Relaxed point defects in GaTeInSe (P-6m2)

Each is one defect in a periodic cell, named by the atoms that it adds and removes. Nearby atoms may have rearranged, and its site needn't be the most stable one. Unless it was free, the lattice is the bulk crystal's, which may come from another functional.

Se in place of one In atom (Ga14In13Se15Te14, charge -3), relaxed in r2SCAN+rVV10:
56
Lattice="8.089 7.0053 0 -2.0223 10.5079 0 0 0 16.9399" pbc="T T T"
Ga 1.999 5.849 1.222
Ga 6.047 5.843 1.214
Ga 4.054 9.321 1.216
Ga 6.062 12.821 1.245
Ga -0.009 2.353 1.274
Ga -0.014 9.338 1.27
Ga 2.016 12.842 1.276
Te 4.031 4.704 2.5
Te 2.045 8.171 2.515
Te 6.071 8.163 2.527
Te 4.062 11.64 2.517
Te 0 11.674 2.549
Te 6.033 15.162 2.504
Te 0.01 4.689 2.55
Se -0.121 8.989 5.296
Se 2.303 13.122 5.273
Se -0.052 2.363 5.674
Se 1.982 5.96 5.897
Se 5.998 5.958 5.875
Se 3.886 9.401 5.909
Se 5.915 12.792 5.938
In -0.036 4.612 6.901
In 3.953 4.557 6.894
In 6.11 15.242 6.882
In 6.099 8.346 6.97
In 1.681 8.526 7.078
In 3.57 11.775 7.072
Se 0.693 11.314 7.835
In 0.047 4.623 9.718
In 4.053 4.556 9.724
In 6.167 15.222 9.723
In 1.959 8.136 9.83
In 6.085 8.197 9.762
In 4.046 11.75 9.829
In 0.17 11.585 10.241
Se 6.073 5.817 10.973
Se 0.014 2.321 11.124
Se 2.061 5.763 11.066
Se 4.029 9.344 11.055
Se 6.146 12.868 11.05
Se -0.013 9.192 11.342
Se 2.154 12.934 11.351
Te 0.001 4.661 14.44
Te 2.032 8.172 14.45
Te 6.091 8.176 14.428
Te 4.044 4.669 14.46
Te 0.006 11.675 14.506
Te 4.057 11.671 14.47
Te 6.069 15.17 14.47
Ga 2.003 5.842 15.736
Ga 6.05 5.85 15.732
Ga 4.056 9.324 15.732
Ga -0.018 2.349 15.773
Ga -0.003 9.325 15.771
Ga 6.069 12.833 15.753
Ga 2.029 12.852 15.776

Se in place of one In atom (Ga14In13Se15Te14, charge -2, atomic moments summing to 0.6 μB), relaxed in r2SCAN+rVV10:
56
Lattice="8.089 7.0053 0 -2.0223 10.5079 0 0 0 16.9399" pbc="T T T"
Ga 2.019 5.821 1.235
Ga 6.052 5.822 1.212
Ga 0.005 9.319 1.25
Ga 4.06 9.316 1.222
Ga 2.027 12.824 1.232
Ga 6.067 12.816 1.231
Ga -0.004 2.331 1.253
Te 0.014 4.667 2.526
Te 4.055 4.651 2.509
Te 6.078 8.142 2.513
Te 2.06 8.153 2.505
Te 4.059 11.648 2.511
Te 0.017 11.66 2.513
Te 6.052 15.155 2.485
Se -0.073 9.027 5.357
Se -0.097 2.384 5.611
Se 6.005 5.867 5.838
Se 1.915 12.861 5.792
Se 5.99 12.868 5.841
Se 2.017 5.879 5.852
Se 3.939 9.376 5.869
In -0.026 4.582 6.914
In 6.129 8.282 6.944
In 6.152 15.288 6.936
In 3.991 4.634 7.042
In 1.785 8.357 7.01
In 3.916 11.749 7.028
Se 0.465 11.248 7.79
In 0.004 4.689 9.719
In 6.081 8.234 9.739
In 4.045 4.689 9.83
In 1.944 8.202 9.788
In 4.002 11.75 9.806
In 6.122 15.266 9.751
In 0.095 11.725 10.218
Se 6.084 5.904 11.034
Se 4.013 9.369 11.019
Se 6.086 12.9 11.02
Se -0.055 2.413 11.137
Se 1.995 5.847 11.076
Se -0.016 9.285 11.269
Se 2.144 12.972 11.301
Te 6.093 8.164 14.446
Te 0.019 4.661 14.453
Te 4.055 4.665 14.455
Te 2.046 8.16 14.458
Te 0.015 11.664 14.486
Te 4.072 11.654 14.452
Te 6.082 15.16 14.469
Ga 2.024 5.831 15.746
Ga 6.063 5.831 15.731
Ga 4.062 9.325 15.737
Ga 2.043 12.837 15.74
Ga 6.074 12.823 15.744
Ga -0.007 2.338 15.758
Ga 0.009 9.319 15.755

Se in place of one Ga atom (Ga13In14Se15Te14, charge +1), relaxed in r2SCAN+rVV10:
56
Lattice="8.089 7.0053 0 -2.0223 10.5079 0 0 0 16.9399" pbc="T T T"
Se 7.052 9.904 0.604
Ga 6.117 5.75 1.161
Ga 2.119 5.839 1.174
Ga 3.858 9.309 1.312
Ga -0.016 9.443 1.322
Ga 2.004 12.849 1.336
Ga 6.027 12.952 1.309
Te 0.045 4.562 2.342
Te 6.11 8.188 2.351
Te -0.043 11.77 2.473
Te 4.111 4.738 2.558
Te 1.908 8.091 2.605
Te 4.067 11.65 2.563
Te 6.074 15.24 2.611
Se -0.035 2.344 5.808
Se 1.972 5.82 5.798
Se 6.043 5.87 5.806
Se 4.031 9.326 5.799
Se -0.019 9.351 5.806
Se 6.059 12.844 5.797
Se 2.006 12.858 5.793
In 4.03 11.677 7.046
In -0.029 4.66 7.096
In 4.026 4.677 7.056
In 2.003 8.165 7.056
In 6.053 8.189 7.099
In -0.016 11.694 7.051
In 6.053 15.186 7.057
In -0.016 11.684 9.846
In 4.034 11.676 9.847
In -0.019 4.668 9.887
In 4.028 4.679 9.855
In 2.012 8.172 9.854
In 6.054 8.183 9.889
In 6.047 15.179 9.854
Se 2.003 5.843 11.13
Se 6.046 5.839 11.128
Se -0.019 9.347 11.105
Se 4.016 9.352 11.132
Se 2.006 12.845 11.108
Se 6.037 12.848 11.13
Se -0.01 2.333 11.151
Te 4.084 4.625 14.4
Te 5.992 8.131 14.44
Te 2.042 8.178 14.439
Te 6.133 15.169 14.42
Te 0.026 4.735 14.462
Te 0.142 11.607 14.526
Te 4.09 11.667 14.528
Ga 0.053 2.286 15.354
Ga 6.099 5.767 15.671
Ga 2.118 5.852 15.689
Ga 0.016 9.256 15.832
Ga 3.991 9.347 15.812
Ga 2.098 12.893 15.845
Ga 6.055 12.892 15.806

Se in place of one Ga atom (Ga13In14Se15Te14, charge -1), loosely relaxed in r2SCAN+rVV10:
56
Lattice="8.089 7.0053 0 -2.0223 10.5079 0 0 0 16.9399" pbc="T T T"
Se 7.335 9.636 0.476
Ga 2.086 5.736 1.132
Ga 6.172 12.82 1.222
Ga -0.021 9.422 1.301
Ga 2.009 12.728 1.283
Ga 6.08 5.926 1.403
Ga 4.126 9.145 1.407
Te 0.073 4.346 2.228
Te 4.148 11.613 2.437
Te 4.072 4.57 2.464
Te 1.908 8.024 2.476
Te 6.106 15.132 2.528
Te 0.074 11.654 2.584
Te 5.824 7.961 2.974
Se -0.037 2.333 5.837
Se 1.972 5.81 5.822
Se -0.053 9.326 5.806
Se 3.987 9.348 5.826
Se 1.983 12.83 5.798
Se 6.042 12.815 5.819
Se 6.042 5.788 5.859
In 4.004 4.634 7.08
In -0.035 4.655 7.111
In 1.97 8.162 7.06
In 6.019 8.156 7.058
In -0.025 11.659 7.067
In 4.002 11.676 7.077
In 6.054 15.141 7.098
In -0.027 4.685 9.901
In 4.035 4.665 9.866
In 2.004 8.194 9.853
In 6.031 8.173 9.854
In -0.011 11.673 9.867
In 4.009 11.685 9.869
In 6.054 15.182 9.884
Se -0.03 2.327 11.121
Se 6.041 5.845 11.131
Se 2.021 5.86 11.113
Se -0.017 9.344 11.144
Se 4.018 9.348 11.133
Se 1.993 12.849 11.15
Se 6.016 12.851 11.147
Te 0.099 4.938 14.184
Te 6.091 8.181 14.379
Te 0.163 11.707 14.402
Te 4.197 4.716 14.509
Te 2.112 8.289 14.518
Te 6.105 15.274 14.515
Te 4.159 11.656 14.575
Ga 0.108 2.572 15.223
Ga 2.105 5.894 15.652
Ga 6.192 12.901 15.733
Ga 0.031 9.413 15.809
Ga 2.115 12.877 15.804
Ga 6.151 5.954 15.881
Ga 4.175 9.327 15.897

Se in place of one Ga atom (Ga13In14Se15Te14, charge -3), loosely relaxed in r2SCAN+rVV10:
56
Lattice="8.089 7.0053 0 -2.0223 10.5079 0 0 0 16.9399" pbc="T T T"
Se 0.903 2.833 0.39
Ga 1.767 5.557 1.288
Ga 6.004 5.96 1.346
Ga 1.713 12.7 1.288
Ga 4.146 9.256 1.383
Ga 0.028 9.452 1.394
Ga 6.215 12.698 1.35
Te 3.991 4.587 2.416
Te 2.042 8.051 2.415
Te 4.043 11.684 2.424
Te 6.031 15.152 2.414
Te 6.191 8.211 2.562
Te -0.051 4.886 3.015
Te 0.185 11.477 2.994
Se 6.042 5.862 5.748
Se 4 9.381 5.739
Se -0.047 2.353 5.815
Se 2.015 5.862 5.811
Se -0.041 9.333 5.804
Se 1.966 12.887 5.793
Se 6 12.855 5.776
In -0.04 4.712 7.023
In 2.02 8.208 7.035
In 5.997 8.191 7.012
In -0.031 11.681 7.038
In 3.982 11.706 7.043
In 6.012 15.183 7.042
In 4.056 4.708 7.055
In -0.046 4.698 9.822
In 4.05 4.673 9.837
In 2.015 8.181 9.823
In 5.993 8.162 9.821
In 3.983 11.648 9.836
In -0.026 11.665 9.834
In 5.995 15.171 9.825
Se -0.056 2.339 11.055
Se 2 5.841 11.073
Se 6.032 5.853 11.142
Se -0.046 9.308 11.069
Se 4.002 9.334 11.149
Se 5.995 12.84 11.094
Se 1.98 12.852 11.111
Te -0.01 4.84 14.12
Te 0.155 11.526 14.15
Te 6.064 8.141 14.447
Te 4.012 4.63 14.607
Te 2.054 8.173 14.616
Te 4.105 11.671 14.6
Te 6.086 15.165 14.657
Ga 0.176 2.422 15.214
Ga 1.868 5.736 15.802
Ga 1.89 12.732 15.796
Ga 6.205 12.746 15.831
Ga 6.035 5.866 15.862
Ga 4.102 9.327 15.881
Ga 0.019 9.458 15.857

Se in place of one Ga atom (Ga13In14Se15Te14, charge -2, atomic moments summing to 0.6 μB), relaxed in r2SCAN+rVV10:
56
Lattice="8.089 7.0053 0 -2.0223 10.5079 0 0 0 16.9399" pbc="T T T"
Se 0.701 2.568 0.501
Ga 1.942 5.74 1.285
Ga 0.023 9.478 1.345
Ga 1.881 12.712 1.317
Ga 6.203 12.767 1.258
Ga 6.063 5.955 1.352
Ga 4.184 9.246 1.365
Te 4.055 4.594 2.438
Te 4.122 11.676 2.432
Te 6.097 15.153 2.447
Te 2.034 8.123 2.451
Te 0.02 4.637 2.643
Te 6.068 8.127 2.725
Te 0.257 11.506 2.943
Se -0.055 2.346 5.834
Se 1.978 5.838 5.801
Se 6.019 5.832 5.777
Se -0.069 9.322 5.812
Se 3.98 9.354 5.765
Se 6.005 12.838 5.786
Se 1.973 12.863 5.807
In 1.982 8.179 7.042
In 5.99 8.169 7.026
In -0.038 11.667 7.048
In -0.052 4.695 7.059
In 4.016 4.682 7.06
In 3.989 11.673 7.052
In 5.998 15.162 7.058
In 4.013 4.691 9.842
In 1.99 8.193 9.831
In 5.986 8.177 9.829
In -0.038 11.682 9.842
In 3.991 11.685 9.845
In 5.998 15.182 9.842
In -0.053 4.71 9.854
Se -0.067 2.345 11.071
Se 1.987 5.862 11.1
Se 6.014 5.856 11.126
Se -0.056 9.335 11.089
Se 3.986 9.359 11.129
Se 1.971 12.867 11.109
Se 5.995 12.858 11.123
Te 0.007 4.847 14.181
Te 0.125 11.595 14.211
Te 6.014 8.13 14.373
Te 4.057 4.641 14.604
Te 2.051 8.188 14.606
Te 4.081 11.663 14.584
Te 6.086 15.211 14.585
Ga 0.064 2.423 15.234
Ga 1.934 5.771 15.789
Ga 0.008 9.463 15.825
Ga 1.921 12.761 15.815
Ga 6.158 12.816 15.764
Ga 6.067 5.898 15.854
Ga 4.116 9.314 15.861

One interstitial Ga atom (Ga33In32Se32Te32, charge +3), relaxed in r2SCAN+rVV10:
129
Lattice="16.178 0 0 8.089 14.0106 0 0 0 16.9399" pbc="T T T"
Ga 12.056 2.388 1.148
Ga 16.182 2.389 1.131
Ga 10.16 12.831 1.134
Ga 22.207 12.83 1.13
Ga 8.097 2.342 1.19
Ga 4.126 2.387 1.156
Ga 6.073 5.838 1.192
Ga 10.118 5.836 1.191
Ga 14.158 5.841 1.189
Ga 18.205 5.847 1.19
Ga 8.093 9.25 1.159
Ga 12.142 9.339 1.19
Ga 16.184 9.341 1.198
Ga 20.224 9.341 1.19
Ga 14.17 12.848 1.188
Ga 18.202 12.85 1.187
Te 14.137 1.184 2.346
Te 8.094 11.66 2.339
Te 2.042 1.181 2.358
Te 6.079 1.17 2.458
Te 10.11 1.171 2.464
Te 4.05 4.68 2.464
Te 8.095 4.673 2.46
Te 12.137 4.676 2.469
Te 16.184 4.676 2.462
Te 6.067 8.169 2.463
Te 10.122 8.168 2.463
Te 14.16 8.171 2.461
Te 18.208 8.175 2.465
Te 12.146 11.677 2.451
Te 16.187 11.679 2.458
Te 20.226 11.678 2.455
Ga 16.177 0.003 4.245
Se 4.035 2.334 5.832
Se 8.086 2.338 5.824
Se 12.137 2.334 5.832
Se 6.063 5.843 5.825
Se 10.108 5.842 5.824
Se 14.151 5.842 5.819
Se 18.199 5.842 5.819
Se 12.127 9.343 5.812
Se 16.175 9.344 5.821
Se 20.223 9.345 5.815
Se 8.085 9.356 5.83
Se 14.152 12.847 5.819
Se 18.199 12.847 5.821
Se 16.178 2.326 5.924
Se 10.114 12.847 5.921
Se 22.252 12.852 5.913
In 6.069 1.169 7.087
In 10.103 1.171 7.088
In 4.043 4.676 7.088
In 8.085 4.673 7.085
In 12.128 4.676 7.087
In 16.175 4.744 7.116
In 6.061 8.173 7.087
In 10.11 8.173 7.085
In 14.149 8.179 7.079
In 18.199 8.178 7.079
In 12.198 11.636 7.126
In 20.161 11.642 7.119
In 16.174 11.679 7.08
In 2.07 1.192 7.182
In 14.104 1.195 7.18
In 8.09 11.627 7.178
In 6.067 1.163 9.881
In 10.106 1.165 9.881
In 4.044 4.67 9.88
In 8.087 4.668 9.877
In 12.13 4.671 9.88
In 16.177 4.678 9.909
In 6.064 8.17 9.88
In 10.112 8.171 9.879
In 14.152 8.172 9.875
In 18.201 8.173 9.875
In 12.149 11.66 9.918
In 16.177 11.673 9.876
In 20.212 11.664 9.912
In 2.036 1.17 9.958
In 14.14 1.171 9.957
In 8.089 11.659 9.955
Se 8.087 2.334 11.133
Se 6.067 5.836 11.132
Se 10.109 5.836 11.132
Se 14.149 5.841 11.142
Se 18.208 5.842 11.142
Se 16.178 9.337 11.13
Se 20.222 9.325 11.149
Se 14.169 12.846 11.15
Se 18.191 12.844 11.145
Se 4.069 2.347 11.164
Se 12.108 2.347 11.162
Se 16.178 2.345 11.171
Se 8.09 9.311 11.162
Se 12.134 9.321 11.154
Se 10.125 12.831 11.173
Se 22.234 12.833 11.174
Te 2.035 1.178 14.419
Te 6.08 1.168 14.429
Te 10.106 1.163 14.423
Te 14.153 1.178 14.417
Te 4.048 4.687 14.425
Te 8.094 4.675 14.444
Te 12.141 4.688 14.417
Te 16.184 4.691 14.413
Te 6.065 8.173 14.435
Te 10.126 8.171 14.432
Te 14.164 8.175 14.446
Te 18.205 8.174 14.445
Te 8.099 11.672 14.427
Te 12.157 11.669 14.42
Te 16.185 11.674 14.444
Te 20.215 11.67 14.415
Ga 16.184 2.354 15.649
Ga 10.138 12.842 15.648
Ga 22.238 12.842 15.645
Ga 4.062 2.347 15.664
Ga 8.098 2.338 15.696
Ga 12.125 2.349 15.658
Ga 6.072 5.838 15.7
Ga 10.122 5.837 15.698
Ga 14.164 5.836 15.698
Ga 18.205 5.838 15.7
Ga 8.099 9.331 15.665
Ga 12.143 9.341 15.697
Ga 16.187 9.34 15.706
Ga 20.228 9.344 15.697
Ga 14.167 12.845 15.694
Ga 18.209 12.844 15.694

One interstitial Ga atom (Ga33In32Se32Te32, charge +2, atomic moments summing to 0.7 μB), relaxed in r2SCAN+rVV10:
129
Lattice="16.178 0 0 8.089 14.0106 0 0 0 16.9399" pbc="T T T"
Ga 16.186 2.382 1.149
Ga 8.095 2.337 1.201
Ga 4.133 2.383 1.164
Ga 12.054 2.387 1.16
Ga 6.072 5.837 1.204
Ga 10.119 5.835 1.203
Ga 14.16 5.84 1.202
Ga 18.206 5.84 1.202
Ga 8.097 9.24 1.165
Ga 12.141 9.339 1.202
Ga 16.185 9.34 1.207
Ga 20.227 9.338 1.202
Ga 10.161 12.823 1.15
Ga 14.165 12.844 1.199
Ga 18.203 12.843 1.2
Ga 22.212 12.825 1.151
Te 2.049 1.179 2.378
Te 14.134 1.186 2.369
Te 8.096 11.647 2.363
Te 6.078 1.166 2.475
Te 10.11 1.167 2.474
Te 4.05 4.673 2.477
Te 8.093 4.67 2.47
Te 12.138 4.675 2.482
Te 16.182 4.672 2.477
Te 6.069 8.168 2.477
Te 10.122 8.166 2.479
Te 14.159 8.173 2.474
Te 18.207 8.171 2.475
Te 12.144 11.675 2.474
Te 16.182 11.677 2.471
Te 20.226 11.675 2.473
Ga 0.001 0 4.23
Se 4.034 2.333 5.824
Se 8.085 2.337 5.818
Se 12.137 2.333 5.825
Se 6.062 5.842 5.817
Se 10.108 5.841 5.818
Se 14.151 5.841 5.813
Se 18.197 5.842 5.815
Se 12.128 9.343 5.811
Se 16.174 9.343 5.818
Se 20.22 9.345 5.815
Se 8.085 9.354 5.823
Se 14.153 12.844 5.816
Se 18.198 12.846 5.816
Se 16.177 2.338 5.917
Se 10.116 12.845 5.916
Se 22.245 12.848 5.906
In 6.066 1.169 7.081
In 10.101 1.17 7.082
In 4.042 4.676 7.08
In 8.083 4.672 7.079
In 12.127 4.675 7.08
In 16.173 4.748 7.117
In 6.06 8.172 7.08
In 10.108 8.173 7.079
In 14.149 8.176 7.076
In 18.196 8.177 7.077
In 12.197 11.637 7.124
In 20.158 11.642 7.118
In 16.175 11.677 7.077
In 2.064 1.194 7.169
In 14.107 1.194 7.167
In 8.087 11.629 7.166
In 2.033 1.174 9.944
In 6.065 1.167 9.871
In 10.104 1.167 9.872
In 14.137 1.174 9.943
In 4.042 4.672 9.871
In 8.085 4.67 9.867
In 12.128 4.672 9.87
In 16.174 4.685 9.906
In 6.062 8.171 9.87
In 10.108 8.171 9.87
In 14.152 8.172 9.868
In 18.197 8.173 9.869
In 8.085 11.659 9.942
In 12.145 11.664 9.912
In 16.175 11.674 9.869
In 20.207 11.667 9.907
Se 8.085 2.337 11.125
Se 6.065 5.837 11.123
Se 10.107 5.837 11.123
Se 14.143 5.844 11.138
Se 18.208 5.845 11.139
Se 12.132 9.323 11.143
Se 16.175 9.339 11.124
Se 20.219 9.327 11.14
Se 14.167 12.849 11.141
Se 18.187 12.848 11.14
Se 4.066 2.349 11.154
Se 12.106 2.349 11.153
Se 16.175 2.348 11.16
Se 8.087 9.313 11.152
Se 10.12 12.835 11.162
Se 22.232 12.837 11.163
Te 2.037 1.174 14.436
Te 6.084 1.161 14.435
Te 10.106 1.161 14.432
Te 14.154 1.173 14.437
Te 4.048 4.686 14.436
Te 12.141 4.685 14.429
Te 16.184 4.689 14.426
Te 6.062 8.167 14.44
Te 10.128 8.168 14.436
Te 8.095 11.667 14.443
Te 12.154 11.665 14.431
Te 20.216 11.667 14.427
Te 8.095 4.671 14.452
Te 14.165 8.171 14.456
Te 18.206 8.174 14.451
Te 16.188 11.672 14.454
Ga 4.068 2.345 15.677
Ga 8.098 2.335 15.712
Ga 12.125 2.347 15.674
Ga 16.186 2.354 15.67
Ga 6.073 5.836 15.715
Ga 10.122 5.837 15.713
Ga 14.163 5.835 15.714
Ga 18.206 5.839 15.715
Ga 8.098 9.322 15.678
Ga 12.143 9.338 15.713
Ga 16.188 9.339 15.721
Ga 20.228 9.342 15.713
Ga 10.135 12.837 15.67
Ga 14.166 12.842 15.71
Ga 18.21 12.844 15.711
Ga 22.237 12.837 15.671
